Relaxed crystal structures

TlTe (I4/mcm), relaxed in r2SCAN+rVV10:
{"group": "I4/mcm", "cell": {"a": 8.475, "c": 7.324}, "sites": [["Tl", "4a", 0, 0, 0.25], ["Tl", "4b", 0, 0.5, 0.25], ["Te", "8h", 0.1882, 0.6882, 0]]}

KTl2NbTe4 (I-42m), relaxed in r2SCAN+rVV10:
{"group": "I-42m", "cell": {"a": 8.267, "c": 8.439}, "sites": [["Tl", "4c", 0, 0.5, 0], ["K", "2b", 0, 0, 0.5], ["Nb", "2a", 0, 0, 0], ["Te", "8i", 0.1875, 0.1875, 0.1699]]}

Tl2BaSnTe4 (I-42m), relaxed in r2SCAN+rVV10:
{"group": "I-42m", "cell": {"a": 8.187, "c": 8.383}, "sites": [["Tl", "4c", 0, 0.5, 0], ["Ba", "2b", 0, 0, 0.5], ["Sn", "2a", 0, 0, 0], ["Te", "8i", 0.1977, 0.1977, 0.192]]}

Tl2SrSnTe4 (I-42m), relaxed in r2SCAN+rVV10:
{"group": "I-42m", "cell": {"a": 8.236, "c": 8.049}, "sites": [["Tl", "4c", 0, 0.5, 0], ["Sr", "2b", 0, 0, 0.5], ["Sn", "2a", 0, 0, 0], ["Te", "8i", 0.1943, 0.1943, 0.2031]]}

Tl2CaSnTe4 (I-42m), relaxed in r2SCAN+rVV10:
{"group": "I-42m", "cell": {"a": 8.371, "c": 7.675}, "sites": [["Tl", "4c", 0, 0.5, 0], ["Ca", "2b", 0, 0, 0.5], ["Sn", "2a", 0, 0, 0], ["Te", "8i", 0.1881, 0.1881, 0.2174]]}

NaTl2SbTe4 (I-42m), relaxed in r2SCAN+rVV10:
{"group": "I-42m", "cell": {"a": 8.356, "c": 7.683}, "sites": [["Tl", "4c", 0, 0.5, 0], ["Na", "2b", 0, 0, 0.5], ["Sb", "2a", 0, 0, 0], ["Te", "8i", 0.1872, 0.1872, 0.2133]]}

CsTl2SbTe4 (I-42m), relaxed in r2SCAN+rVV10:
{"group": "I-42m", "cell": {"a": 8.245, "c": 9.01}, "sites": [["Tl", "4c", 0, 0.5, 0], ["Cs", "2b", 0, 0, 0.5], ["Sb", "2a", 0, 0, 0], ["Te", "8i", 0.1935, 0.1935, 0.1758]]}

Tl2AuTaTe4 (I-42m), relaxed in r2SCAN+rVV10:
{"group": "I-42m", "cell": {"a": 8.718, "c": 6.539}, "sites": [["Tl", "4c", 0, 0.5, 0], ["Au", "2b", 0, 0, 0.5], ["Ta", "2a", 0, 0, 0], ["Te", "8i", 0.1744, 0.1744, 0.2313]]}

Tl2AgPTe4 (I-42m), relaxed in r2SCAN+rVV10:
{"group": "I-42m", "cell": {"a": 8.33, "c": 7.04}, "sites": [["Tl", "4c", 0, 0.5, 0], ["Ag", "2b", 0, 0, 0.5], ["P", "2a", 0, 0, 0], ["Te", "8i", 0.1687, 0.1687, 0.2142]]}
